Relaxed structures: amorphous SiO2/HfO2 with an oxide layer of 50% Al and 50% Mo

Each slab has the added oxide between SiO2 below and HfO2 above. Learned potentials melted, quenched and relaxed it. DFT then relaxed only its middle, for up to 12 steps.

A slab (Al4Hf24Mo4O114Si24), relaxed in r2SCAN:
170
Lattice="10.5 0 0 0 10.5 0 0 0 30" pbc="T T F"
O 7.592 0.254 5.383
O 5.003 0.852 5.373
O 8.409 8.034 5.388
O 10.147 10.115 5.609
O 2.281 0.068 5.66
O 4.732 4.597 5.823
O 7.334 5.437 5.76
O 6.743 2.852 5.929
Si 8.635 9.6 5.91
Si 6.46 1.243 6.043
O 3.147 2.494 6.126
O 2.041 4.934 6.097
Si 3.574 0.929 6.172
O 9.927 5.965 6.193
Si 8.407 6.592 6.219
Si 6.264 4.363 6.378
Si 3.355 4.049 6.511
Si 0.918 10.482 6.558
Si 0.693 5.272 6.964
O 0.814 1.424 7.28
O 8.428 9.501 7.52
O 3.861 0.274 7.647
O 6.341 0.931 7.636
O 0.218 3.897 7.629
O 7.872 6.981 7.711
O 5.873 8.886 7.827
O 0.94 9.397 7.761
O 6.105 4.55 8.01
O 3.555 4.084 8.137
O 1.153 6.205 8.192
Si 7.405 8.448 8.215
Si 5.293 10.36 8.288
Si 0.314 2.493 8.37
O 9.287 2.164 8.763
Si 4.897 4.13 9.051
Si 0.532 9.565 9.322
Si 0.515 6.46 9.645
O 1.223 2.405 9.739
O 10.393 8.066 9.745
O 7.729 8.331 9.769
O 9.8 10.45 9.849
O 5.36 2.857 9.921
O 5.18 10.261 9.868
O 4.723 5.389 10.041
O 9.481 6.005 10.059
O 1.901 9.69 10.116
Si 9.024 1.384 10.159
O 7.471 1.405 10.476
Si 8.892 7.492 10.481
O 1.575 6.307 10.781
Si 6.291 2.319 11.182
O 9.802 2.03 11.413
Si 0.916 2.202 11.38
Si 4.935 5.975 11.535
Si 5.187 10.229 11.499
O 6.383 6.695 11.619
Si 2.179 9.858 11.734
O 3.794 7.105 11.798
O 1.556 0.835 12.008
O 5.399 1.24 11.977
O 8.657 7.814 12.008
O 3.737 9.829 12.035
O 6.346 9.274 12.052
O 1.336 3.529 12.165
Si 2.235 6.948 12.154
O 6.787 3.384 12.261
O 1.61 8.451 12.366
Si 7.054 7.887 12.504
O 4.75 4.864 12.648
O 1.951 5.844 13.277
Si 1.322 4.349 13.588
Mo 5.73 3.801 13.958
O 7.031 7.672 14.051
O 4.343 2.943 14.263
O 10.377 4.662 14.25
O 2.022 3.415 14.705
O 9.843 7.638 14.844
O 6.786 2.475 14.871
O 5.898 5.179 15.12
O 1.139 9.657 15.084
Al 8.095 7.815 15.411
O 10.387 1.956 15.726
Hf 10.354 5.999 15.769
O 8.708 9.503 15.884
O 8.38 6.093 16.242
Mo 10.48 9.253 16.247
Mo 0.934 3.161 16.267
O 1.72 5.518 16.284
Al 5.723 6.465 16.495
O 4.123 7.026 16.489
O 6.762 7.928 16.647
Mo 6.653 2.184 16.748
O 5.067 2.877 16.924
O 7.994 3.376 16.917
O 6.862 0.428 16.995
O 10.261 4.318 17.314
O 0.3 7.614 17.301
O 1.801 2.474 17.548
Al 7.844 5.01 17.478
Hf 2.665 6.709 17.613
O 0.291 10.397 17.56
O 6.149 5.338 17.847
Al 7.028 9.293 17.759
O 2.611 8.387 18.718
O 8.613 9.076 18.692
O 6.658 2.438 18.778
O 3.492 5.346 18.887
O 5.753 9.238 18.91
Hf 5.026 3.758 19.049
O 8.588 5.543 19.006
O 9.364 2.102 19.163
O 3.93 2.17 19.191
Hf 9.765 7.412 19.335
Hf 10.114 3.958 19.427
Hf 10.005 0.147 19.512
O 0.767 5.958 19.564
O 1.369 0.551 20.145
O 0.315 8.799 20.221
O 1.305 3.541 20.348
Hf 2.305 9.088 20.482
Hf 2.67 2.009 20.592
Hf 7.622 2.127 20.581
O 6.306 4.028 20.599
Hf 2.446 5.439 20.641
Hf 7.312 5.788 20.801
Hf 5.716 9.353 20.791
O 6.448 0.611 20.93
O 6.177 7.316 20.884
O 8.992 0.532 21.137
O 3.69 3.887 21.119
O 8.915 3.892 21.082
O 8.939 7.061 21.089
O 3.215 7.307 21.125
O 3.778 10.476 21.07
O 2.378 2.067 22.765
O 7.627 2.071 22.776
O 2.376 5.571 22.769
O 7.623 5.573 22.782
O 2.374 9.062 22.765
O 7.621 9.066 22.778
O 4.907 2.066 22.966
O 10.154 2.068 22.97
O 4.906 5.567 22.963
O 10.152 5.568 22.97
O 4.903 9.064 22.971
O 10.15 9.064 22.974
Hf 3.793 0.315 23.248
Hf 3.792 3.816 23.248
Hf 9.042 0.316 23.26
Hf 9.039 3.817 23.263
Hf 3.789 7.314 23.251
Hf 9.036 7.316 23.264
Hf 1.132 2.064 24.353
Hf 6.377 2.065 24.36
Hf 1.126 5.565 24.356
Hf 6.371 5.565 24.363
Hf 1.13 9.062 24.355
Hf 6.375 9.064 24.363
O 2.425 0.313 24.719
O 7.672 0.318 24.731
O 2.425 3.812 24.722
O 7.671 3.813 24.737
O 2.425 7.318 24.729
O 7.671 7.32 24.743
O 5.23 0.317 24.782
O 10.485 0.316 24.782
O 5.228 3.818 24.78
O 10.484 3.818 24.784
O 5.228 7.312 24.782
O 10.483 7.313 24.787

A slab (Al4Hf24Mo4O114Si24), relaxed in r2SCAN:
170
Lattice="10.5 0 0 0 10.5 0 0 0 30" pbc="T T F"
O 1.678 7.81 5.341
O 2.26 10.498 5.574
O 1.025 2.388 5.784
O 1.518 5.007 5.839
O 9.948 6.637 5.806
O 4.038 8.484 5.993
O 7.526 5.428 6.112
Si 1.042 6.544 6.123
Si 2.509 8.99 6.099
Si 2.102 1.363 6.449
O 3.497 2.172 6.439
O 5.747 3.474 6.514
O 9.637 4.157 6.532
O 5.216 6.1 6.474
O 5.687 0.768 6.599
Si 0.705 3.779 6.559
Si 9.001 5.64 6.661
Si 6.244 4.941 6.96
Si 4.938 7.596 7.002
Si 4.978 2.168 7.053
O 6.199 8.6 7.274
O 1.365 6.654 7.722
O 2.074 9.091 7.652
Si 6.011 10.142 7.74
O 1.629 1.094 7.998
O 0.963 3.523 8.161
O 8.922 6.267 8.152
O 7.383 0.137 8.408
O 4.189 7.248 8.37
O 9.574 1.588 8.457
O 6.573 4.87 8.567
Si 1.471 7.997 8.647
O 4.911 2.234 8.697
Si 0.591 2.062 8.801
O 4.709 10.22 8.766
O 10.448 8.305 9.074
Si 8.236 1.189 9.276
Si 9.223 7.234 9.418
O 7.315 2.529 9.606
Si 4.484 1.028 9.681
Si 7.479 4.158 9.722
O 9.108 4.144 9.763
Si 3.914 6.98 9.918
O 7.72 7.695 9.91
O 2.452 7.795 9.975
O 3.597 5.4 10.093
O 0.821 2.016 10.417
O 3.093 0.969 10.452
O 8.518 0.471 10.671
O 1.052 4.736 10.688
O 9.685 6.384 10.7
O 5.279 7.296 10.827
O 7.004 5.178 10.934
O 5.497 1.036 11.001
Si 9.976 4.805 10.979
Si 6.873 6.832 11.055
Si 2.558 4.891 11.226
Si 2.154 1.946 11.352
O 2.952 3.338 11.559
Si 8.531 0.026 12.205
O 9.323 9.141 12.233
O 9.583 4.041 12.339
O 2.629 6.008 12.375
O 7.57 7.198 12.498
Mo 5.395 0.479 12.723
O 6.947 10.065 12.743
O 1.952 1.331 12.834
O 8.887 1.262 13.121
O 10.286 6.795 13.062
Si 9.012 7.768 13.103
O 3.892 10.16 13.333
Al 9 2.935 13.535
Al 1.38 6.353 13.512
O 5.559 1.82 13.689
Si 2.386 0.261 13.994
O 1.298 9.617 14.066
O 1.392 4.614 14.159
O 7.552 3.636 14.297
O 8.973 8.323 14.631
O 1.671 7.212 14.986
O 9.955 2.803 15.069
O 2.787 0.852 15.437
Hf 0.158 8.829 15.532
Mo 0.502 4.302 15.637
O 9.751 5.44 15.731
O 6.587 5.701 15.95
Mo 7.04 4.094 15.96
O 0.032 0.146 16.222
O 5.621 3.091 16.431
Al 2.389 6.839 16.52
O 7.687 1.233 16.62
O 1.686 5.253 16.91
O 4.035 7.167 16.906
Hf 9.61 1.65 17.011
O 0.927 2.965 17.009
Al 3.119 0.62 17.123
O 8.312 3.776 17.235
O 1.411 8.21 17.217
O 4.683 10.198 17.169
O 9.267 8.586 17.392
Hf 5.996 1.416 17.6
O 6.896 8.235 17.997
Hf 4.886 8.39 18.072
O 3.792 1.747 18.327
O 2.053 10.416 18.438
O 9.425 0.292 18.718
Hf 1.308 4.1 18.718
Si 1.567 8.84 18.718
Mo 8.343 9.116 18.748
O 9.952 2.671 18.897
O 6.94 5.373 19.007
O 6.814 10.48 18.989
O 6.615 2.569 19.132
O 2.916 5.187 19.181
O 10.194 5.268 19.186
O 2.927 8.198 19.323
Hf 8.333 3.971 19.382
O 0.303 8.383 19.608
O 5.162 7.649 19.964
O 1.701 2.649 20.102
O 8.325 7.824 20.118
Hf 2.98 1.156 20.161
Hf 10.073 1.265 20.432
Hf 6.631 6.449 20.534
Hf 3.361 6.479 20.511
Hf 6.833 1.208 20.633
Hf 10.127 6.708 20.624
O 4.855 0.67 20.898
O 8.454 2.507 20.872
O 1.338 0.198 20.953
O 8.476 5.376 21.044
O 8.476 10.478 20.992
O 4.982 5.38 21.076
O 1.435 6.098 21.113
O 3.179 3.643 22.633
O 6.682 3.643 22.634
O 10.182 3.644 22.636
O 3.181 8.893 22.622
O 6.678 8.895 22.623
O 10.182 8.898 22.621
O 3.18 0.919 22.817
O 6.681 0.919 22.82
O 10.181 0.924 22.818
O 3.181 6.167 22.828
O 6.682 6.167 22.826
O 10.181 6.17 22.816
Hf 1.43 5.052 23.117
Hf 4.931 5.053 23.118
Hf 8.432 5.052 23.118
Hf 1.43 10.304 23.104
Hf 4.929 10.303 23.102
Hf 8.431 10.306 23.103
Hf 3.181 2.385 24.212
Hf 6.681 2.385 24.215
Hf 10.181 2.386 24.216
Hf 3.181 7.641 24.209
Hf 6.682 7.642 24.209
Hf 10.182 7.64 24.203
O 1.431 1.236 24.635
O 4.929 1.236 24.633
O 8.431 1.236 24.637
O 1.432 3.679 24.589
O 4.929 3.678 24.587
O 8.43 3.678 24.591
O 1.426 6.491 24.639
O 4.931 6.492 24.641
O 8.435 6.492 24.638
O 1.43 8.931 24.575
O 4.929 8.932 24.576
O 8.427 8.931 24.572

A slab (Al4Hf24Mo4O114Si24), relaxed in r2SCAN:
170
Lattice="10.5 0 0 0 10.5 0 0 0 30" pbc="T T F"
O 0.426 2.668 5.331
O 5.72 2.302 5.396
O 3.056 2.138 5.453
O 8.345 2.953 5.484
O 6.562 4.777 5.962
Si 6.883 3.196 6.091
Si 4.426 1.811 6.244
Si 9.728 3.36 6.192
Si 1.737 2.535 6.287
O 10.031 4.957 6.317
O 4.343 6.039 6.286
O 3.531 8.483 6.364
O 1.696 6.511 6.465
O 4.562 0.267 6.621
Si 3.181 6.99 6.866
Si 5.746 5.693 7.011
O 1.871 3.975 7.055
Si 0.891 5.282 7.157
O 1.403 1.349 7.363
O 6.633 6.939 7.499
Si 4.098 9.515 7.487
O 4.299 2.592 7.667
O 6.863 2.815 7.686
O 9.836 2.84 7.746
O 9.449 0.381 8.221
Si 0.095 1.511 8.319
O 5.412 4.876 8.372
O 5.341 8.984 8.376
Si 5.512 3.273 8.486
O 3.284 7.019 8.501
O 7.892 8.933 8.548
O 2.936 9.624 8.639
O 0.522 5.616 8.695
Si 6.588 8.017 8.703
Si 8.563 10.166 9.338
Si 2.77 8.246 9.473
O 0.668 1.63 9.835
O 1.236 7.904 9.827
O 5.386 2.719 9.972
O 7.705 0.841 10.108
Si 0.607 6.426 10.08
O 6.465 7.247 10.134
O 9.437 9.493 10.503
O 9.626 6.655 10.704
O 3.664 8.387 10.788
O 1.507 5.684 11.236
O 6.175 4.754 11.317
Si 0.473 1.705 11.444
Si 5.62 3.248 11.469
Si 6.322 6.35 11.486
Si 8.049 1.502 11.58
O 9.462 2.346 11.596
O 6.841 2.401 12.11
Si 9.581 9.831 12.075
O 0.423 0.236 12.179
O 1.692 2.483 12.169
O 4.282 3.017 12.34
O 4.955 6.697 12.278
Si 9.245 6.936 12.262
Si 3.863 7.896 12.304
O 7.668 6.598 12.384
O 8.321 0.238 12.569
Si 1.462 6.135 12.826
O 9.521 8.436 12.83
O 2.397 7.494 12.886
Si 3.033 2.24 13.078
O 10.352 6.157 13.16
O 4.631 9.01 13.162
O 3.267 0.646 13.258
O 2.074 5.232 13.959
Si 4.376 10.296 14.093
O 5.676 0.729 14.304
O 2.93 2.777 14.591
O 4.777 4.834 14.752
O 7.339 5.959 15.039
Al 2.993 4.417 15.085
O 7.231 2.986 15.207
Mo 6.304 4.493 15.536
O 3.999 9.709 15.573
Al 6.146 1.552 15.711
O 0.342 3.305 15.732
O 0.575 8.329 15.703
O 8.53 8.439 16.027
O 5.197 2.865 16.424
Mo 7.727 7.08 16.548
O 6.074 7.89 16.812
Al 5.09 9.355 16.846
O 2.859 4.474 16.89
O 6.135 0.324 17.02
O 9.157 5.99 17.049
O 9.893 1.171 17.135
O 2.578 7.091 17.139
Mo 0.581 2.476 17.157
O 6.244 5.187 17.175
Mo 1.237 8.263 17.229
O 2.366 1.971 17.369
Al 3.849 3.044 17.468
O 2.113 9.798 17.482
O 0.25 3.729 18.543
O 4.51 9.512 18.64
Hf 2.73 5.714 18.737
O 7.678 6.914 18.725
O 0.06 8.973 18.675
O 4.378 1.666 18.764
O 4.359 4.191 18.845
O 0.768 6.557 18.751
O 7.836 1.617 18.868
O 4.423 6.744 18.893
Hf 9.425 5.586 19.034
O 7.769 9.604 18.95
Hf 2.731 0.452 19.068
Hf 6.18 0.458 19.123
O 7.777 4.361 19.06
Hf 9.446 0.348 19.167
O 0.837 1.171 19.205
Hf 6.072 5.6 19.244
Hf 4.31 8.226 20.336
Hf 7.849 2.948 20.445
O 2.529 7.156 20.406
Hf 0.679 8.061 20.415
Hf 7.761 8.252 20.404
Hf 0.799 2.871 20.476
Hf 4.33 2.975 20.477
O 2.38 4.401 20.573
O 9.449 7.007 20.568
O 9.512 1.788 20.709
O 2.654 1.864 20.673
O 6.054 1.874 20.651
O 6.072 7.114 20.692
O 2.562 9.647 20.657
O 9.657 4.345 20.832
O 5.98 9.665 20.82
O 5.96 4.41 20.9
O 9.56 9.593 20.877
O 0.775 3.265 22.513
O 4.277 3.265 22.51
O 7.785 3.263 22.514
O 0.775 8.517 22.503
O 4.276 8.518 22.503
O 7.78 8.512 22.505
O 0.775 0.544 22.697
O 4.279 0.544 22.699
O 7.778 0.54 22.695
O 0.773 5.791 22.705
O 4.275 5.79 22.707
O 7.777 5.79 22.706
Hf 2.523 4.676 22.996
Hf 6.026 4.678 22.997
Hf 9.525 4.673 23
Hf 2.525 9.929 22.983
Hf 6.027 9.927 22.987
Hf 9.526 9.923 22.983
Hf 0.775 2.008 24.093
Hf 4.278 2.012 24.092
Hf 7.779 2.006 24.093
Hf 0.774 7.265 24.089
Hf 4.273 7.266 24.09
Hf 7.776 7.263 24.092
O 2.526 0.862 24.512
O 6.03 0.862 24.515
O 9.524 0.857 24.513
O 2.527 3.303 24.467
O 6.025 3.304 24.467
O 9.527 3.3 24.475
O 2.523 6.116 24.52
O 6.025 6.118 24.519
O 9.523 6.114 24.523
O 2.522 8.557 24.456
O 6.022 8.558 24.462
O 9.526 8.555 24.461

A slab (Al4Hf24Mo4O114Si24), relaxed in r2SCAN:
170
Lattice="10.5 0 0 0 10.5 0 0 0 30" pbc="T T F"
O 8.34 2.939 5.361
O 9.342 5.638 5.601
O 2.795 9.296 5.792
O 4.373 0.968 5.949
O 0.24 7.899 5.925
O 0.444 3.66 5.959
Si 9.357 4.074 6.047
O 2.63 5.498 6.066
O 7.881 7.636 6.322
O 5.598 9.187 6.372
O 5.832 3.13 6.49
Si 9.432 7.019 6.468
Si 4.148 9.952 6.497
O 2.979 3.093 6.566
Si 1.805 4.212 6.691
O 5.072 6.774 6.659
Si 1.552 8.604 6.664
Si 4.413 2.364 6.798
Si 7.42 2.819 6.769
Si 6.339 7.835 6.936
Si 3.541 6.37 7.114
O 8.438 3.956 7.445
O 2.469 7.542 7.529
O 0.802 9.751 7.528
O 7.462 1.465 7.703
O 9.897 6.681 8.008
O 1.189 4.68 8.148
O 3.784 10.035 8.089
O 4.423 2.023 8.386
O 3.766 5.393 8.389
O 6.7 7.83 8.513
Si 0.62 0.262 8.767
O 9.77 1.144 8.754
O 1.883 1.278 8.768
Si 3.447 0.871 8.951
Si 0.252 5.694 9.009
Si 8.202 1.289 9.157
O 7.66 10.254 9.509
Si 6.776 8.972 9.635
O 9.761 4.686 9.768
Si 3.854 5.31 10.048
O 0.962 6.695 10.018
O 0.567 9.805 10.053
O 8.043 2.497 10.154
O 3.721 0.629 10.529
O 5.199 4.643 10.595
O 2.483 4.631 10.7
Si 8.887 3.801 10.765
O 3.472 6.771 10.767
O 5.954 8.814 10.92
Si 1.983 6.151 11.159
O 7.705 4.735 11.262
Si 0.432 9.915 11.663
O 9.887 3.23 11.879
Si 6.223 4.608 11.897
O 9.903 0.616 11.981
Si 3.34 0.385 12.127
O 10.348 8.538 12.218
O 1.902 10.145 12.249
O 6.585 0.553 12.298
Si 5.972 9.543 12.482
O 6.104 3.163 12.647
O 1.221 6.31 12.552
O 4.396 9.799 12.726
O 6.068 5.952 12.757
Si 9.797 1.963 12.904
O 3.219 1.729 12.999
O 8.999 6.561 13.084
Si 10.483 7.231 13.157
Si 6.756 1.828 13.32
O 6.847 8.552 13.317
O 8.335 2.025 13.579
O 0.471 2.004 13.957
Mo 7.392 6.642 14.084
Al 2.125 1.929 14.353
O 6.071 1.449 14.743
O 7.498 5.097 14.746
O 0.349 7.506 14.67
O 5.475 7.116 15.008
O 4.919 4.552 15.265
O 2.65 0.657 15.494
O 2.414 3.186 15.598
O 7.936 7.521 15.563
O 2.813 6.653 15.767
Mo 4.482 6.153 16.031
O 4.963 9.685 16.111
Al 4.101 3.329 16.193
O 7.663 10.193 16.217
Mo 6.038 0.433 16.394
Hf 0.898 7.209 16.538
O 2.028 8.946 16.734
Al 8.179 8.623 16.918
O 0.574 1.179 17.045
O 4.875 1.999 16.963
Al 1.728 4.041 17.046
O 0.471 5.254 16.991
Mo 2.04 0.147 17.099
O 9.913 8.422 17.142
O 3.446 4.594 17.331
O 5.148 6.442 17.703
O 6.221 0.319 18.291
O 3.279 0.442 18.457
O 7.558 8.345 18.518
O 1.138 3.297 18.558
O 1.344 7.178 18.636
O 9.028 3.266 18.771
O 6.156 3.362 18.868
O 1.003 10.142 18.87
O 9.007 10.436 18.897
Hf 10.188 1.536 19.062
Hf 4.899 4.949 19.122
Hf 10.168 4.969 19.143
Hf 4.956 1.685 19.19
O 9.274 6.7 19.209
Hf 10.112 8.611 19.231
O 3.724 3.286 19.298
O 6.502 5.417 20.215
Hf 7.641 3.314 20.342
Hf 7.441 7.207 20.271
Hf 7.424 10.265 20.266
Hf 2.17 3.276 20.449
Hf 2.342 10.249 20.429
O 1.081 1.59 20.531
O 1.163 5.083 20.475
Hf 2.223 7.019 20.453
O 6.383 1.523 20.601
O 3.714 5.436 20.682
O 3.512 8.599 20.689
O 6.274 8.724 20.702
O 8.919 1.667 20.783
O 9.006 4.793 20.843
O 0.976 8.581 20.819
O 3.651 1.389 20.855
O 8.859 8.709 20.864
O 2.495 3.358 22.491
O 7.747 3.358 22.481
O 2.497 6.857 22.492
O 7.748 6.857 22.481
O 2.495 10.36 22.491
O 7.746 10.359 22.481
O 5.021 3.353 22.686
O 10.274 3.355 22.681
O 5.021 6.853 22.684
O 10.275 6.855 22.679
O 5.021 10.354 22.686
O 10.273 10.353 22.682
Hf 3.908 1.604 22.978
Hf 9.16 1.604 22.966
Hf 3.908 5.103 22.977
Hf 9.16 5.104 22.965
Hf 3.909 8.603 22.976
Hf 9.161 8.603 22.965
Hf 1.243 3.353 24.074
Hf 6.497 3.353 24.068
Hf 1.243 6.853 24.073
Hf 6.497 6.852 24.067
Hf 1.243 10.353 24.074
Hf 6.497 10.352 24.068
O 7.79 1.606 24.438
O 2.537 5.104 24.449
O 7.79 5.106 24.436
O 2.538 8.606 24.448
O 7.789 8.605 24.435
O 0.097 1.604 24.494
O 2.538 1.607 24.45
O 5.351 1.603 24.499
O 0.096 5.105 24.495
O 5.35 5.103 24.499
O 0.096 8.602 24.496
O 5.35 8.602 24.499

A slab (Al4Hf24Mo4O114Si24), relaxed in r2SCAN:
170
Lattice="10.5 0 0 0 10.5 0 0 0 30" pbc="T T F"
O 9.453 3.037 5.447
O 6.88 1.986 5.457
O 0.9 5.006 5.551
O 8.8 5.603 5.672
O 7.811 8.13 5.692
O 8.746 0.333 5.83
O 3.539 5.602 5.849
Si 8.409 1.913 6.033
O 6.226 5.941 5.951
O 4.389 0.881 6.11
Si 9.922 4.499 6.067
O 1.839 7.519 6.061
O 4.967 3.49 6.156
Si 2.026 5.938 6.314
Si 7.684 6.596 6.294
Si 5.539 1.998 6.38
O 10.185 8.838 6.38
Si 8.664 9.329 6.441
O 2.057 10.131 6.362
Si 4.941 5.082 6.467
Si 1.22 8.806 6.804
Si 3.386 0.126 7.151
O 8.416 2.32 7.604
O 10.035 4.465 7.696
O 3.985 9.291 7.837
O 5.978 1.661 7.926
O 1.813 5.718 7.915
O 7.998 6.759 7.908
O 8.048 9.364 7.961
O 4.933 5.23 8.07
O 3.024 1.074 8.395
O 1.264 8.725 8.425
O 1.68 3.224 8.493
Si 0.859 4.606 8.61
O 5.887 7.891 8.62
Si 7.259 2.281 8.72
Si 7.469 8.053 8.76
Si 4.512 8.521 9.138
Si 2.797 2.37 9.312
O 6.758 3.704 9.303
Si 5.265 4.343 9.38
O 4.161 3.184 9.51
O 3.571 7.298 9.564
O 9.816 9.872 9.697
O 7.901 1.354 9.897
Si 0.678 9.013 9.87
O 0.35 5.009 10.092
O 7.728 8.119 10.382
O 4.641 9.488 10.443
Si 9.081 0.51 10.612
O 5.123 5.36 10.627
O 0.558 7.581 10.599
O 2.313 1.979 10.812
O 1.637 9.965 10.756
Si 3.919 6.397 10.867
Si 0.973 6.103 11.101
O 10.299 1.425 11.17
O 2.536 5.671 11.182
Si 1.312 0.9 11.469
Si 7.677 8.776 11.889
O 8.463 10.187 11.852
O 4.354 7.405 12.047
Si 4.675 8.996 11.998
O 6.205 3.292 12.417
O 6.194 9.219 12.477
O 0.541 6.056 12.65
O 3.679 9.73 13.007
O 1.492 0.595 13.052
O 8.137 7.847 13.108
O 1.408 8.429 13.597
Si 2.238 9.827 13.753
O 8.187 4.734 13.854
Si 1.19 6.848 13.917
Mo 6.683 3.683 13.984
O 2.726 6.28 14.263
Al 7.197 8.093 14.584
O 5.402 4.654 14.71
O 5.584 7.294 14.737
O 6.978 2.099 14.855
Al 9.092 5.75 14.979
O 0.184 6.466 15.084
O 2.462 10.118 15.322
Mo 4.121 6.491 15.451
O 5.084 0.241 15.564
O 8.084 6.991 15.646
O 7.436 9.474 15.677
Al 6.794 0.625 15.841
O 9.719 1.818 16.215
O 1.355 3.789 16.345
O 9.108 4.558 16.298
O 3.603 7.869 16.314
Mo 3.717 0.055 16.7
O 3.81 5.278 16.77
Mo 10.262 3.376 16.936
O 3.298 1.662 17.012
O 10.059 9.245 17.014
O 7.346 1.116 17.444
Hf 8.271 7.928 17.44
Hf 9.338 0.427 17.837
Hf 2.34 4.762 18.147
O 2.269 9.964 18.056
O 4.829 10.124 18.134
O 7.095 6.573 18.306
O 0.161 1.996 18.388
O 9.846 7.111 18.384
Hf 0.894 8.537 18.455
O 8.308 3.322 18.614
O 0.252 4.375 18.56
O 2.046 6.717 18.607
O 5.76 3.213 18.719
O 7.993 9.516 18.654
Al 7.071 1.952 18.995
O 2.675 2.99 19.044
Hf 7.048 4.851 19.22
Hf 1.833 1.117 19.298
O 0.076 10.106 19.399
O 3.615 5.062 19.8
O 8.603 1.308 19.908
Hf 9.854 3.121 20.134
Hf 4.437 3.127 20.236
Hf 4.816 10.008 20.166
Hf 9.936 6.444 20.318
O 3.663 8.434 20.303
O 3.511 1.108 20.39
O 6.06 1.372 20.512
O 8.668 4.89 20.477
Hf 2.814 6.748 20.571
O 1.03 7.889 20.599
Hf 8.289 9.79 20.648
O 0.748 1.737 20.828
O 5.923 4.659 20.814
O 0.909 5.059 20.84
O 8.86 8.023 20.779
O 6.383 8.931 20.767
O 4.712 3.14 22.41
O 9.961 3.136 22.401
O 4.712 6.641 22.408
O 9.96 6.639 22.401
O 4.713 10.143 22.409
O 9.962 10.14 22.405
O 1.992 3.142 22.597
O 7.24 3.143 22.603
O 1.991 6.64 22.601
O 7.241 6.644 22.608
O 1.992 10.139 22.6
O 7.242 10.145 22.603
Hf 0.877 1.39 22.882
Hf 6.126 1.393 22.892
Hf 0.879 4.889 22.883
Hf 6.129 4.893 22.893
Hf 0.879 8.39 22.885
Hf 6.13 8.394 22.891
Hf 3.462 3.14 23.992
Hf 8.717 3.14 23.99
Hf 3.465 6.639 23.993
Hf 8.719 6.641 23.993
Hf 3.464 10.14 23.992
Hf 8.716 10.142 23.992
O 2.32 1.393 24.408
O 4.762 1.39 24.369
O 7.571 1.394 24.417
O 10.014 1.391 24.361
O 2.32 4.89 24.414
O 4.763 4.892 24.368
O 7.573 4.891 24.419
O 10.015 4.888 24.358
O 2.32 8.391 24.415
O 4.763 8.39 24.365
O 7.573 8.396 24.419
O 10.015 8.385 24.361
